Relaxed structures: P42/mmc PtS(101) on Fm-3m SrO(100)

1 cell of PtS(101) on 2 of SrO(100), with [010] along [011]; the film is strained by +4.7% and +3.4% in the plane and −4.1% along its normal. The learned potential PET-MAD placed the film on the substrate, for up to three pairs of terminations. DFT then relaxed up to 6 Å on each side of the interface, with the rest of the substrate held and the rest of the film rigid, and the same atoms of each slab alone.

The interface (14 O, 16 Pt, 16 S and 14 Sr atoms), relaxed in r2SCAN+rVV10:
60
Lattice="3.6408 0 0 0 7.2816 0 0 0 51.84" pbc="T T F"
Sr 3.64 0 6.558
O 1.819 1.816 6.629
Sr 3.64 3.641 6.558
O 1.819 5.457 6.629
O 3.639 0.001 9.11
Sr 1.821 1.822 9.108
O 3.639 3.642 9.11
Sr 1.821 5.463 9.108
Sr 0 0 11.69
O 1.82 1.82 11.69
Sr 0 3.641 11.69
O 1.82 5.461 11.69
O 0 0 14.264
Sr 1.82 1.82 14.264
O 0 3.641 14.264
Sr 1.82 5.461 14.264
Sr 0 0 16.838
O 1.82 1.82 16.838
Sr 0 3.641 16.838
O 1.82 5.461 16.838
Sr 1.821 1.797 19.362
O 0 3.7 19.443
Sr 1.821 5.491 19.429
O 0 7.226 19.419
O 1.821 1.752 21.689
Sr 0.001 3.558 21.954
Sr 0.001 0.106 22.118
O 1.821 5.555 22.314
S 1.821 3.24 24.259
Pt 1.821 5.471 24.495
Pt 0.001 1.929 24.86
S 1.821 0.473 25.158
S 1.82 5.177 26.774
Pt 1.82 0.119 27.431
Pt 0 3.804 27.432
S 1.821 2.422 28.073
S 1.819 7.045 29.714
Pt 1.82 2.027 30.349
Pt 3.64 5.665 30.349
S 1.821 4.287 30.984
S 1.819 1.539 32.613
Pt 3.64 0.159 33.248
Pt 1.82 3.803 33.248
S 1.821 6.062 33.883
S 1.819 3.315 35.511
Pt 3.64 1.935 36.146
Pt 1.82 5.579 36.146
S 1.821 0.557 36.781
S 1.819 5.091 38.409
Pt 1.82 0.073 39.044
Pt 3.64 3.711 39.044
S 1.821 2.333 39.679
S 1.822 6.967 41.323
Pt 0.001 5.581 41.912
Pt 1.822 1.95 41.956
S 1.822 4.215 42.489
S 1.826 1.601 44.261
Pt 0.004 0.179 44.742
Pt 1.824 3.936 44.706
S 1.825 6.106 45.349

The strained slab of P42/mmc PtS(101) alone (16 Pt and 16 S atoms), relaxed in r2SCAN+rVV10:
32
Lattice="3.6408 0 0 0 7.2816 0 0 0 34.56" pbc="T T F"
S 1.823 3.348 6.604
Pt 1.823 5.498 7.25
Pt 0.003 2.018 7.273
S 1.823 0.571 7.727
S 1.821 5.179 9.44
Pt 1.821 0.151 10.013
Pt 0.001 3.781 9.972
S 1.821 2.413 10.642
S 1.818 7.073 12.299
Pt 1.819 2.055 12.934
Pt 3.639 5.693 12.934
S 1.819 4.314 13.569
S 1.818 1.567 15.197
Pt 3.639 0.187 15.832
Pt 1.819 3.831 15.832
S 1.819 6.09 16.467
S 1.818 3.343 18.096
Pt 3.639 1.963 18.73
Pt 1.819 5.607 18.73
S 1.819 0.585 19.366
S 1.818 5.119 20.994
Pt 1.819 0.101 21.629
Pt 3.639 3.739 21.629
S 1.819 2.36 22.264
S 1.82 6.995 23.907
Pt 1.82 1.978 24.541
Pt 3.64 5.609 24.497
S 1.821 4.242 25.074
S 1.825 1.629 26.846
Pt 0.003 0.207 27.327
Pt 1.822 3.964 27.291
S 1.823 6.134 27.934
